Relaxed structures from a DFT study of these cases:
- a 2-atom Co cluster on TiN(111), with a full layer of NH in the places of the next N
- a single Co adatom on TiN(111), with a full layer of NH in the places of the next N
- a 3-atom Co cluster on TiN(111), with a full layer of NH in the places of the next N
- a 4-atom Co cluster on TiN(111), with a full layer of NH in the places of the next N
- a 5-atom Co cluster on TiN(111), with a full layer of NH in the places of the next N
- a 6-atom Co cluster on TiN(111), with a full layer of NH in the places of the next N

They can include metastable forms and reference structures, such as a clean host or a free molecule. Learned potentials proposed many of the starting structures, and made any amorphous part.

A slab (Co4H12N48O12Ti48, net moment 2 μB), relaxed in RPBE with the first 48 atoms held:
124
Lattice="10.3475 0 0 -5.1737 8.9612 0 0 0 28.9" pbc="T T F"
O 1.725 0 2
O 6.898 0 2
O -0.862 1.494 2
O 4.311 1.494 2
O 1.725 2.987 2
O 6.898 2.987 2
O -0.862 4.481 2
O 4.311 4.481 2
O -3.449 5.974 2
O 1.725 5.974 2
O -0.862 7.468 2
O 4.311 7.468 2
Ti 3.449 0 2.95
Ti 8.623 0 2.95
Ti 0.862 1.494 2.95
Ti 6.036 1.494 2.95
Ti -1.725 2.987 2.95
Ti 3.449 2.987 2.95
Ti 0.862 4.481 2.95
Ti 6.036 4.481 2.95
Ti -1.725 5.974 2.95
Ti 3.449 5.974 2.95
Ti -4.312 7.468 2.95
Ti 0.862 7.468 2.95
N 0 0 4.17
N 5.174 0 4.17
N 2.587 1.494 4.17
N 7.761 1.494 4.17
N 0 2.987 4.17
N 5.174 2.987 4.17
N -2.587 4.481 4.17
N 2.587 4.481 4.17
N 0 5.974 4.17
N 5.174 5.974 4.17
N -2.587 7.468 4.17
N 2.587 7.468 4.17
Ti 1.725 0 5.389
Ti 6.898 0 5.389
Ti -0.862 1.494 5.389
Ti 4.311 1.494 5.389
Ti 1.725 2.987 5.389
Ti 6.898 2.987 5.389
Ti -0.862 4.481 5.389
Ti 4.311 4.481 5.389
Ti -3.449 5.974 5.389
Ti 1.725 5.974 5.389
Ti -0.862 7.468 5.389
Ti 4.311 7.468 5.389
N 0.86 1.497 6.641
N 6.04 1.492 6.647
N -1.731 2.998 6.643
N 3.457 2.982 6.64
N 0.862 4.487 6.639
N 3.449 5.967 6.648
N 0.865 7.466 6.646
N 6.034 7.463 6.646
N -1.721 8.957 6.644
N 3.446 8.959 6.638
N 6.036 4.479 6.65
N -1.727 5.982 6.653
Ti 2.616 1.484 7.874
Ti 7.779 1.496 7.902
Ti -0.021 3.026 7.869
Ti 5.169 2.984 7.888
Ti -2.594 4.493 7.905
Ti 2.583 4.455 7.906
Ti 0.016 5.971 7.885
Ti 5.185 5.969 7.896
Ti -2.602 7.479 7.93
Ti 2.592 7.473 7.883
Ti 5.156 8.946 7.861
Ti -0.003 8.952 7.886
N 4.346 1.491 9.147
N 9.472 1.505 9.083
N 1.729 2.99 9.077
N 6.924 3.007 9.134
N 4.311 4.438 9.137
N 1.708 5.948 9.127
N 4.303 7.443 9.148
N -0.876 7.488 9.143
N -3.455 8.954 9.089
N 1.76 8.951 9.124
N -0.881 4.52 9.151
N 6.873 6.001 9.157
Ti 0.859 1.496 10.107
Ti 6.096 1.488 10.329
Ti 3.398 5.916 10.306
Ti 3.479 0.06 10.406
Ti 3.484 2.934 10.437
Ti -1.695 3.028 10.39
Ti 0.804 4.481 10.421
Ti 6.014 4.462 10.39
Ti -1.713 6.018 10.362
Ti 0.864 7.474 10.359
Ti 5.941 7.513 10.393
Ti 3.465 8.913 10.43
N 5.255 0.006 11.464
N 5.238 2.972 11.484
N -0.011 6.034 11.486
N 2.554 7.406 11.466
N 7.851 1.49 11.608
N 2.542 4.409 11.61
N 7.724 4.467 11.607
N 5.109 5.918 11.589
N -2.457 7.625 11.884
N 2.994 1.49 12.012
N -0.179 3.338 11.997
N 4.969 8.629 12.001
Co 1.588 0.237 12.111
Co -0.582 1.508 12.063
Co 1.593 2.738 12.061
Co -3.439 6.063 12.218
H 5.287 0.018 12.485
H 7.343 1.479 12.497
H 5.236 2.981 12.504
H 7.895 3.952 12.477
H 2.726 4.825 12.528
H 0.045 6.03 12.505
H 4.56 5.959 12.456
H 2.514 7.419 12.487
H -1.712 7.669 12.594
H 3.695 1.495 12.764
H -0.495 3.957 12.756
H 4.601 8.052 12.768

A slab (Co4H12N48O12Ti48, net moment 2.6 μB), relaxed in RPBE with the first 48 atoms held:
124
Lattice="10.3475 0 0 -5.1737 8.9612 0 0 0 28.9" pbc="T T F"
O 1.725 0 2
O 6.898 0 2
O -0.862 1.494 2
O 4.311 1.494 2
O 1.725 2.987 2
O 6.898 2.987 2
O -0.862 4.481 2
O 4.311 4.481 2
O -3.449 5.974 2
O 1.725 5.974 2
O -0.862 7.468 2
O 4.311 7.468 2
Ti 3.449 0 2.95
Ti 8.623 0 2.95
Ti 0.862 1.494 2.95
Ti 6.036 1.494 2.95
Ti -1.725 2.987 2.95
Ti 3.449 2.987 2.95
Ti 0.862 4.481 2.95
Ti 6.036 4.481 2.95
Ti -1.725 5.974 2.95
Ti 3.449 5.974 2.95
Ti -4.312 7.468 2.95
Ti 0.862 7.468 2.95
N 0 0 4.17
N 5.174 0 4.17
N 2.587 1.494 4.17
N 7.761 1.494 4.17
N 0 2.987 4.17
N 5.174 2.987 4.17
N -2.587 4.481 4.17
N 2.587 4.481 4.17
N 0 5.974 4.17
N 5.174 5.974 4.17
N -2.587 7.468 4.17
N 2.587 7.468 4.17
Ti 1.725 0 5.389
Ti 6.898 0 5.389
Ti -0.862 1.494 5.389
Ti 4.311 1.494 5.389
Ti 1.725 2.987 5.389
Ti 6.898 2.987 5.389
Ti -0.862 4.481 5.389
Ti 4.311 4.481 5.389
Ti -3.449 5.974 5.389
Ti 1.725 5.974 5.389
Ti -0.862 7.468 5.389
Ti 4.311 7.468 5.389
N 8.629 0.001 6.64
N 0.873 1.494 6.648
N 6.036 1.494 6.644
N -1.719 2.986 6.64
N 3.447 2.993 6.64
N 0.862 4.481 6.644
N 6.032 4.485 6.64
N -1.73 5.965 6.648
N 3.444 5.984 6.648
N -4.311 7.468 6.644
N 0.859 7.463 6.64
N -1.727 8.956 6.64
Ti 2.617 1.494 7.911
Ti 7.798 1.494 7.877
Ti -0.002 2.991 7.88
Ti 5.155 3.019 7.877
Ti 2.584 4.477 7.88
Ti 7.745 4.455 7.911
Ti 0.004 5.974 7.88
Ti 5.178 5.975 7.88
Ti -2.59 7.471 7.88
Ti 2.572 7.494 7.911
Ti -0.018 8.93 7.877
Ti 5.172 8.957 7.88
N -0.821 1.494 9.148
N 4.308 1.494 9.086
N 1.759 2.997 9.129
N 6.9 2.99 9.086
N -0.872 4.446 9.129
N 4.291 4.516 9.147
N 6.873 5.949 9.129
N 1.699 6 9.129
N -0.883 7.432 9.148
N 4.302 7.503 9.129
N -3.414 8.952 9.129
N 1.727 8.958 9.086
Ti 6.036 1.494 10.109
Ti 0.918 1.494 10.337
Ti -1.753 5.926 10.337
Ti 3.421 6.023 10.336
Ti 8.654 0.051 10.432
Ti -1.693 2.936 10.431
Ti 3.478 3.04 10.431
Ti 0.862 4.481 10.363
Ti 5.976 4.483 10.431
Ti -4.311 7.468 10.363
Ti 0.803 7.466 10.432
Ti -1.696 8.909 10.431
N 0.073 0 11.469
N 0.073 2.988 11.469
N 2.55 4.544 11.469
N -0.036 5.911 11.469
N 5.138 6.038 11.469
N -2.624 7.405 11.469
N 2.683 1.494 11.612
N 7.713 4.398 11.612
N 2.54 7.55 11.613
N 8.186 1.494 11.988
N 4.96 3.357 11.988
N -0.213 8.594 11.988
Co 6.759 0.242 12.118
Co 4.592 1.495 12.118
Co 6.757 2.745 12.118
H 2.183 1.492 12.505
H 0.072 3.013 12.489
H 2.528 4.53 12.489
H -2.384 4.829 12.505
H -0.014 5.9 12.49
H 5.16 6.05 12.489
H 2.793 7.111 12.502
H -2.645 7.418 12.489
H -5.103 8.936 12.49
H 8.874 1.495 12.748
H 4.614 3.957 12.745
H -0.558 7.998 12.748
Co 6.036 1.494 14.142

A slab (Co5H12N48O12Ti48, net moment 0.7 μB), relaxed in r2SCAN+rVV10 with the first 48 atoms held:
125
Lattice="10.3475 0 0 -5.1737 8.9612 0 0 0 28.9" pbc="T T F"
O 1.725 0 2
O 6.898 0 2
O -0.862 1.494 2
O 4.311 1.494 2
O 1.725 2.987 2
O 6.898 2.987 2
O -0.862 4.481 2
O 4.311 4.481 2
O -3.449 5.974 2
O 1.725 5.974 2
O -0.862 7.468 2
O 4.311 7.468 2
Ti 3.449 0 2.95
Ti 8.623 0 2.95
Ti 0.862 1.494 2.95
Ti 6.036 1.494 2.95
Ti -1.725 2.987 2.95
Ti 3.449 2.987 2.95
Ti 0.862 4.481 2.95
Ti 6.036 4.481 2.95
Ti -1.725 5.974 2.95
Ti 3.449 5.974 2.95
Ti -4.312 7.468 2.95
Ti 0.862 7.468 2.95
N 0 0 4.17
N 5.174 0 4.17
N 2.587 1.494 4.17
N 7.761 1.494 4.17
N 0 2.987 4.17
N 5.174 2.987 4.17
N -2.587 4.481 4.17
N 2.587 4.481 4.17
N 0 5.974 4.17
N 5.174 5.974 4.17
N -2.587 7.468 4.17
N 2.587 7.468 4.17
Ti 1.725 0 5.389
Ti 6.898 0 5.389
Ti -0.862 1.494 5.389
Ti 4.311 1.494 5.389
Ti 1.725 2.987 5.389
Ti 6.898 2.987 5.389
Ti -0.862 4.481 5.389
Ti 4.311 4.481 5.389
Ti -3.449 5.974 5.389
Ti 1.725 5.974 5.389
Ti -0.862 7.468 5.389
Ti 4.311 7.468 5.389
N 0.86 1.497 6.607
N 6.042 1.491 6.615
N -1.73 2.996 6.609
N 3.454 2.983 6.605
N 0.861 4.486 6.605
N 6.035 4.478 6.615
N -1.729 5.983 6.621
N 3.449 5.965 6.616
N 0.865 7.467 6.611
N 6.034 7.464 6.614
N -1.723 8.957 6.611
N 3.447 8.959 6.606
Ti 2.621 1.487 7.825
Ti 7.778 1.494 7.844
Ti -0.024 3.029 7.824
Ti 5.166 2.984 7.824
Ti 2.581 4.454 7.847
Ti 7.749 4.489 7.843
Ti 0.017 5.973 7.823
Ti 5.189 5.968 7.837
Ti 2.589 7.474 7.822
Ti -0.004 8.949 7.825
Ti 5.154 8.942 7.816
Ti -2.603 7.477 7.873
N 9.469 1.5 9.002
N 1.73 2.993 8.998
N -3.454 8.952 9.007
N 4.354 1.494 9.066
N 6.921 3.003 9.059
N 4.309 4.44 9.059
N -0.884 4.522 9.067
N 1.707 5.952 9.054
N 6.873 5.997 9.09
N 4.304 7.438 9.071
N -0.875 7.487 9.068
N 1.756 8.95 9.053
Ti 0.861 1.496 10.012
Ti 6.087 1.49 10.239
Ti 3.399 5.924 10.212
Ti 3.465 0.073 10.293
Ti 3.469 2.934 10.33
Ti -1.679 3.01 10.287
Ti 0.806 4.47 10.312
Ti 6.013 4.457 10.3
Ti -1.713 6.001 10.26
Ti 0.859 7.472 10.282
Ti 5.947 7.519 10.304
Ti 3.476 8.919 10.325
N 5.242 0.005 11.348
N 2.556 7.405 11.347
N 5.236 2.971 11.366
N 5.107 5.917 11.45
N -0.02 6.031 11.369
N 7.869 1.491 11.481
N 2.531 4.395 11.48
N 7.723 4.467 11.464
N -2.513 7.639 11.701
N 2.999 1.498 11.841
N -0.191 3.342 11.822
N 4.966 8.616 11.841
Co 1.576 0.271 12
Co -0.569 1.503 11.961
Co 1.581 2.734 11.957
Co -3.445 6.061 12.129
H 7.891 3.942 12.323
H 4.561 5.965 12.312
H 5.259 0.028 12.364
H 7.361 1.48 12.364
H 5.203 2.982 12.381
H 2.708 4.816 12.391
H 0.053 6.001 12.382
H 2.524 7.446 12.362
H -1.743 7.678 12.376
H 3.699 1.495 12.583
H -0.513 3.959 12.569
H 4.603 8.041 12.601
Co 0.844 1.518 13.965

A slab (Co5H12N48O12Ti48, net moment 3 μB), relaxed in r2SCAN+rVV10 with the first 48 atoms held:
125
Lattice="10.3475 0 0 -5.1737 8.9612 0 0 0 28.9" pbc="T T F"
O 1.725 0 2
O 6.898 0 2
O -0.862 1.494 2
O 4.311 1.494 2
O 1.725 2.987 2
O 6.898 2.987 2
O -0.862 4.481 2
O 4.311 4.481 2
O -3.449 5.974 2
O 1.725 5.974 2
O -0.862 7.468 2
O 4.311 7.468 2
Ti 3.449 0 2.95
Ti 8.623 0 2.95
Ti 0.862 1.494 2.95
Ti 6.036 1.494 2.95
Ti -1.725 2.987 2.95
Ti 3.449 2.987 2.95
Ti 0.862 4.481 2.95
Ti 6.036 4.481 2.95
Ti -1.725 5.974 2.95
Ti 3.449 5.974 2.95
Ti -4.312 7.468 2.95
Ti 0.862 7.468 2.95
N 0 0 4.17
N 5.174 0 4.17
N 2.587 1.494 4.17
N 7.761 1.494 4.17
N 0 2.987 4.17
N 5.174 2.987 4.17
N -2.587 4.481 4.17
N 2.587 4.481 4.17
N 0 5.974 4.17
N 5.174 5.974 4.17
N -2.587 7.468 4.17
N 2.587 7.468 4.17
Ti 1.725 0 5.389
Ti 6.898 0 5.389
Ti -0.862 1.494 5.389
Ti 4.311 1.494 5.389
Ti 1.725 2.987 5.389
Ti 6.898 2.987 5.389
Ti -0.862 4.481 5.389
Ti 4.311 4.481 5.389
Ti -3.449 5.974 5.389
Ti 1.725 5.974 5.389
Ti -0.862 7.468 5.389
Ti 4.311 7.468 5.389
N 3.452 0.008 6.617
N 0.866 1.483 6.605
N 6.031 1.492 6.615
N 3.461 2.991 6.618
N 8.616 2.984 6.608
N 0.865 4.485 6.611
N 6.035 4.487 6.613
N -1.727 5.98 6.605
N 3.454 5.976 6.616
N 0.858 7.471 6.616
N 6.03 7.468 6.614
N 3.44 8.95 6.618
Ti 5.182 0.006 7.841
Ti 10.335 0 7.831
Ti 2.588 1.507 7.833
Ti 7.743 1.474 7.825
Ti 0.01 2.96 7.782
Ti -2.594 4.512 7.827
Ti 2.606 4.491 7.822
Ti -0.025 5.999 7.837
Ti 5.171 5.97 7.842
Ti -2.59 7.474 7.819
Ti 5.202 2.992 7.864
Ti 2.568 7.441 7.869
N 1.706 0.038 9.043
N 9.473 1.459 9.04
N 1.752 2.979 9.035
N 6.911 2.984 9.021
N -0.862 4.483 9.001
N 1.717 5.959 9.038
N 4.337 1.523 9.076
N 4.361 4.481 9.075
N -3.447 6.002 9.065
N -0.885 7.488 9.068
N 4.276 7.454 9.074
N 1.704 8.923 9.08
Ti -1.675 2.987 10.088
Ti 0.843 4.432 10.092
Ti 3.437 0.029 10.239
Ti -4.325 7.492 10.239
Ti 6.082 1.43 10.328
Ti 0.848 1.49 10.324
Ti 3.529 3.035 10.307
Ti 6.119 4.513 10.326
Ti 3.49 5.899 10.318
Ti -1.757 6.024 10.309
Ti 0.801 7.419 10.326
Ti 3.387 8.9 10.305
N -0.023 2.962 11.345
N -2.629 7.555 11.349
N 5.104 0.016 11.363
N 5.213 6.033 11.358
N 10.323 0.005 11.49
N 2.564 1.586 11.481
N 5.333 2.971 11.48
N 2.519 7.306 11.492
N -2.71 4.774 11.807
N -0.166 6.256 11.755
N 7.541 1.098 11.895
N 3.103 4.465 11.914
Co 7.229 2.935 11.966
Co 1.631 5.625 12.022
Co 9.33 1.618 12.098
Co 1.678 3.247 12.066
Co -0.829 4.433 12.139
H 5.103 0.002 12.379
H 2.789 1.133 12.366
H 4.879 2.889 12.387
H 5.211 6.035 12.374
H -2.633 7.545 12.366
H 2.819 7.63 12.41
H -4.891 8.523 12.354
H -3.086 5.379 12.543
H -0.525 6.857 12.501
H 7.152 0.501 12.631
H 3.819 4.527 12.64
H 0.973 4.421 12.993

A slab (Co5H12N48O12Ti48, net moment 0.7 μB), relaxed in RPBE with the first 48 atoms held:
125
Lattice="10.3475 0 0 -5.1737 8.9612 0 0 0 28.9" pbc="T T F"
O 1.725 0 2
O 6.898 0 2
O -0.862 1.494 2
O 4.311 1.494 2
O 1.725 2.987 2
O 6.898 2.987 2
O -0.862 4.481 2
O 4.311 4.481 2
O -3.449 5.974 2
O 1.725 5.974 2
O -0.862 7.468 2
O 4.311 7.468 2
Ti 3.449 0 2.95
Ti 8.623 0 2.95
Ti 0.862 1.494 2.95
Ti 6.036 1.494 2.95
Ti -1.725 2.987 2.95
Ti 3.449 2.987 2.95
Ti 0.862 4.481 2.95
Ti 6.036 4.481 2.95
Ti -1.725 5.974 2.95
Ti 3.449 5.974 2.95
Ti -4.312 7.468 2.95
Ti 0.862 7.468 2.95
N 0 0 4.17
N 5.174 0 4.17
N 2.587 1.494 4.17
N 7.761 1.494 4.17
N 0 2.987 4.17
N 5.174 2.987 4.17
N -2.587 4.481 4.17
N 2.587 4.481 4.17
N 0 5.974 4.17
N 5.174 5.974 4.17
N -2.587 7.468 4.17
N 2.587 7.468 4.17
Ti 1.725 0 5.389
Ti 6.898 0 5.389
Ti -0.862 1.494 5.389
Ti 4.311 1.494 5.389
Ti 1.725 2.987 5.389
Ti 6.898 2.987 5.389
Ti -0.862 4.481 5.389
Ti 4.311 4.481 5.389
Ti -3.449 5.974 5.389
Ti 1.725 5.974 5.389
Ti -0.862 7.468 5.389
Ti 4.311 7.468 5.389
N 0.861 1.497 6.643
N 6.042 1.492 6.649
N -1.729 2.998 6.643
N 3.455 2.981 6.641
N 0.862 4.486 6.639
N 6.036 4.478 6.649
N 3.449 5.965 6.649
N 0.865 7.467 6.644
N 6.033 7.465 6.646
N -1.722 8.958 6.644
N 3.448 8.96 6.639
N -1.728 5.984 6.654
Ti 2.618 1.484 7.885
Ti 7.782 1.495 7.903
Ti -0.021 3.024 7.878
Ti 5.169 2.986 7.882
Ti 2.582 4.452 7.906
Ti 7.751 4.494 7.901
Ti 0.017 5.973 7.881
Ti 5.187 5.968 7.89
Ti -2.602 7.481 7.931
Ti 2.592 7.473 7.878
Ti 5.157 8.947 7.871
Ti -0.003 8.95 7.881
N 4.349 1.492 9.145
N 9.474 1.504 9.085
N 1.728 2.988 9.082
N 6.924 3.007 9.134
N 4.311 4.439 9.136
N -0.882 4.523 9.148
N 1.709 5.949 9.126
N 4.304 7.442 9.146
N -0.876 7.487 9.144
N -3.456 8.956 9.092
N 1.758 8.952 9.122
N 6.874 5.999 9.155
Ti 0.86 1.496 10.117
Ti 6.088 1.49 10.328
Ti 3.4 5.922 10.304
Ti 3.472 0.062 10.405
Ti 3.476 2.934 10.436
Ti -1.688 3.022 10.389
Ti 0.808 4.475 10.417
Ti 6.014 4.464 10.396
Ti -1.712 6.015 10.366
Ti 0.866 7.475 10.361
Ti 5.942 7.513 10.386
Ti 3.469 8.922 10.424
N 5.257 0.007 11.462
N 5.241 2.973 11.483
N -0.011 6.036 11.483
N 2.553 7.404 11.463
N 7.857 1.49 11.608
N 2.54 4.407 11.611
N 7.72 4.468 11.606
N 5.108 5.916 11.587
N -2.458 7.635 11.889
N 3.018 1.494 11.996
N -0.193 3.358 11.977
N 4.96 8.609 11.973
Co -0.581 1.508 12.116
Co 1.591 2.741 12.113
Co 1.591 0.243 12.167
Co -3.437 6.072 12.219
H 5.285 0.015 12.484
H 7.346 1.475 12.495
H 5.229 2.981 12.504
H 7.886 3.951 12.476
H 2.72 4.828 12.526
H 0.052 6.028 12.502
H 4.562 5.959 12.454
H 2.514 7.429 12.483
H -1.714 7.675 12.6
H 3.72 1.497 12.743
H -0.513 3.979 12.729
H 4.592 8.028 12.733
Co 0.849 1.495 14.151

A slab (Co6H12N48O12Ti48, net moment 7 μB), relaxed in r2SCAN+rVV10 with the first 48 atoms held:
126
Lattice="10.3475 0 0 -5.1737 8.9612 0 0 0 28.9" pbc="T T F"
O 1.725 0 2
O 6.898 0 2
O -0.862 1.494 2
O 4.311 1.494 2
O 1.725 2.987 2
O 6.898 2.987 2
O -0.862 4.481 2
O 4.311 4.481 2
O -3.449 5.974 2
O 1.725 5.974 2
O -0.862 7.468 2
O 4.311 7.468 2
Ti 3.449 0 2.95
Ti 8.623 0 2.95
Ti 0.862 1.494 2.95
Ti 6.036 1.494 2.95
Ti -1.725 2.987 2.95
Ti 3.449 2.987 2.95
Ti 0.862 4.481 2.95
Ti 6.036 4.481 2.95
Ti -1.725 5.974 2.95
Ti 3.449 5.974 2.95
Ti -4.312 7.468 2.95
Ti 0.862 7.468 2.95
N 0 0 4.17
N 5.174 0 4.17
N 2.587 1.494 4.17
N 7.761 1.494 4.17
N 0 2.987 4.17
N 5.174 2.987 4.17
N -2.587 4.481 4.17
N 2.587 4.481 4.17
N 0 5.974 4.17
N 5.174 5.974 4.17
N -2.587 7.468 4.17
N 2.587 7.468 4.17
Ti 1.725 0 5.389
Ti 6.898 0 5.389
Ti -0.862 1.494 5.389
Ti 4.311 1.494 5.389
Ti 1.725 2.987 5.389
Ti 6.898 2.987 5.389
Ti -0.862 4.481 5.389
Ti 4.311 4.481 5.389
Ti -3.449 5.974 5.389
Ti 1.725 5.974 5.389
Ti -0.862 7.468 5.389
Ti 4.311 7.468 5.389
N 0.86 1.497 6.606
N 6.043 1.494 6.614
N -1.729 2.997 6.609
N 3.455 2.985 6.607
N 0.86 4.484 6.606
N 6.038 4.479 6.616
N -1.73 5.982 6.622
N 3.448 5.964 6.618
N 0.863 7.465 6.611
N 6.033 7.463 6.612
N -1.722 8.959 6.609
N 3.446 8.959 6.605
Ti 2.621 1.489 7.825
Ti 7.78 1.494 7.843
Ti -0.021 3.023 7.827
Ti 5.167 2.986 7.826
Ti 7.752 4.487 7.848
Ti 0.017 5.968 7.824
Ti 5.187 5.965 7.835
Ti 2.585 7.473 7.817
Ti 5.154 8.943 7.81
Ti 0.005 8.955 7.817
Ti 2.574 4.451 7.85
Ti -2.601 7.479 7.871
N 9.465 1.504 9.003
N 1.73 2.993 9.001
N -3.455 8.952 8.999
N 1.752 8.95 9.05
N 4.356 1.498 9.063
N 6.924 3.006 9.064
N 4.307 4.441 9.061
N -0.882 4.521 9.073
N 1.708 5.95 9.057
N 6.875 5.992 9.089
N 4.302 7.434 9.066
N -0.871 7.486 9.058
Ti 0.859 1.494 10.008
Ti 6.091 1.497 10.241
Ti 3.398 5.923 10.224
Ti 3.467 0.081 10.277
Ti 3.471 2.94 10.334
Ti -1.676 3.015 10.307
Ti 0.802 4.463 10.327
Ti 6.019 4.477 10.322
Ti -1.735 5.999 10.278
Ti 0.852 7.47 10.284
Ti 5.961 7.498 10.293
Ti 3.465 8.922 10.302
N 5.244 0.006 11.342
N 2.555 7.407 11.343
N 5.24 2.976 11.368
N 5.11 5.923 11.437
N -0.023 6.032 11.37
N 7.869 1.487 11.484
N 2.527 4.384 11.493
N 7.714 4.508 11.475
N -2.48 7.61 11.612
N 3.008 1.488 11.837
N 4.965 8.624 11.772
N -0.189 3.339 11.862
Co 1.599 0.231 12.007
Co -0.566 1.5 11.951
Co 1.578 2.707 11.963
H 7.903 3.976 12.323
H 4.571 5.986 12.303
Co -3.472 6.119 12.272
H -1.688 7.646 12.258
H 5.247 0.039 12.358
H 7.37 1.464 12.372
H 5.205 2.975 12.383
H 2.713 4.803 12.403
H 0.034 6.002 12.384
H 2.519 7.454 12.358
H 4.585 8.052 12.529
H 3.7 1.498 12.586
H -0.499 3.955 12.615
Co 0.92 1.254 14.008
Co -3.769 7.861 14.083

A slab (Co6H12N48O12Ti48, net moment 12.8 μB), relaxed in r2SCAN+rVV10 with the first 48 atoms held:
126
Lattice="10.3475 0 0 -5.1737 8.9612 0 0 0 28.9" pbc="T T F"
O 1.725 0 2
O 6.898 0 2
O -0.862 1.494 2
O 4.311 1.494 2
O 1.725 2.987 2
O 6.898 2.987 2
O -0.862 4.481 2
O 4.311 4.481 2
O -3.449 5.974 2
O 1.725 5.974 2
O -0.862 7.468 2
O 4.311 7.468 2
Ti 3.449 0 2.95
Ti 8.623 0 2.95
Ti 0.862 1.494 2.95
Ti 6.036 1.494 2.95
Ti -1.725 2.987 2.95
Ti 3.449 2.987 2.95
Ti 0.862 4.481 2.95
Ti 6.036 4.481 2.95
Ti -1.725 5.974 2.95
Ti 3.449 5.974 2.95
Ti -4.312 7.468 2.95
Ti 0.862 7.468 2.95
N 0 0 4.17
N 5.174 0 4.17
N 2.587 1.494 4.17
N 7.761 1.494 4.17
N 0 2.987 4.17
N 5.174 2.987 4.17
N -2.587 4.481 4.17
N 2.587 4.481 4.17
N 0 5.974 4.17
N 5.174 5.974 4.17
N -2.587 7.468 4.17
N 2.587 7.468 4.17
Ti 1.725 0 5.389
Ti 6.898 0 5.389
Ti -0.862 1.494 5.389
Ti 4.311 1.494 5.389
Ti 1.725 2.987 5.389
Ti 6.898 2.987 5.389
Ti -0.862 4.481 5.389
Ti 4.311 4.481 5.389
Ti -3.449 5.974 5.389
Ti 1.725 5.974 5.389
Ti -0.862 7.468 5.389
Ti 4.311 7.468 5.389
N 0.863 1.497 6.603
N 6.037 1.491 6.603
N -1.721 2.994 6.607
N 3.446 2.988 6.603
N 0.861 4.482 6.62
N 6.039 4.483 6.604
N -1.722 5.975 6.62
N 3.441 5.974 6.607
N -4.31 7.465 6.603
N 0.86 7.465 6.62
N -1.721 8.955 6.608
N 3.446 8.959 6.604
Ti 0.001 0 7.797
Ti 5.167 0.016 7.83
Ti 2.585 1.496 7.807
Ti 7.762 1.494 7.804
Ti -0.008 2.971 7.831
Ti 5.174 2.986 7.797
Ti 2.604 4.479 7.83
Ti 7.753 4.467 7.83
Ti 5.172 5.974 7.803
Ti -2.597 7.482 7.831
Ti 2.603 7.467 7.83
Ti 0 5.974 7.869
N 1.728 0.016 9.04
N 4.296 1.499 9.04
N 9.469 1.488 9.042
N 1.713 3.007 9.042
N 6.903 2.971 9.04
N 4.324 4.492 9.041
N -3.429 5.974 9.039
N 4.323 7.455 9.041
N 1.715 8.943 9.04
N -0.869 4.47 9.069
N 1.737 5.974 9.068
N -0.868 7.479 9.07
Ti 8.634 0.028 10.229
Ti 0.881 1.467 10.228
Ti 6.053 1.517 10.229
Ti 3.462 2.958 10.227
Ti 6.007 4.486 10.229
Ti 6.007 7.465 10.229
Ti -1.718 2.997 10.325
Ti 0.87 4.468 10.318
Ti -1.734 5.974 10.331
Ti 3.437 5.973 10.327
Ti 0.866 7.476 10.333
Ti -1.72 8.953 10.323
N 0 0 11.336
N 5.174 2.987 11.335
N -0.003 5.975 11.346
N 5.174 0.042 11.429
N 2.581 1.504 11.352
N 7.754 1.482 11.352
N 0.004 2.951 11.444
N 2.62 4.457 11.444
N 7.726 4.461 11.437
N 5.188 5.974 11.352
N -2.621 7.489 11.429
N 2.618 7.487 11.441
H 5.443 0.532 12.279
H 0.301 2.443 12.275
H 2.906 3.942 12.276
H 7.158 4.46 12.284
Co 1.664 5.96 12.341
H -3.181 7.506 12.279
H 2.895 7.985 12.286
H 2.617 1.442 12.366
H 7.775 1.526 12.367
H 5.179 2.993 12.351
Co -0.821 4.536 12.351
H 5.144 5.976 12.368
Co -0.798 7.372 12.359
H 5.166 8.958 12.352
H -1.025 7.773 14.107
Co -1.348 5.988 14.247
Co 0.622 4.839 14.284
Co 0.608 7.076 14.261
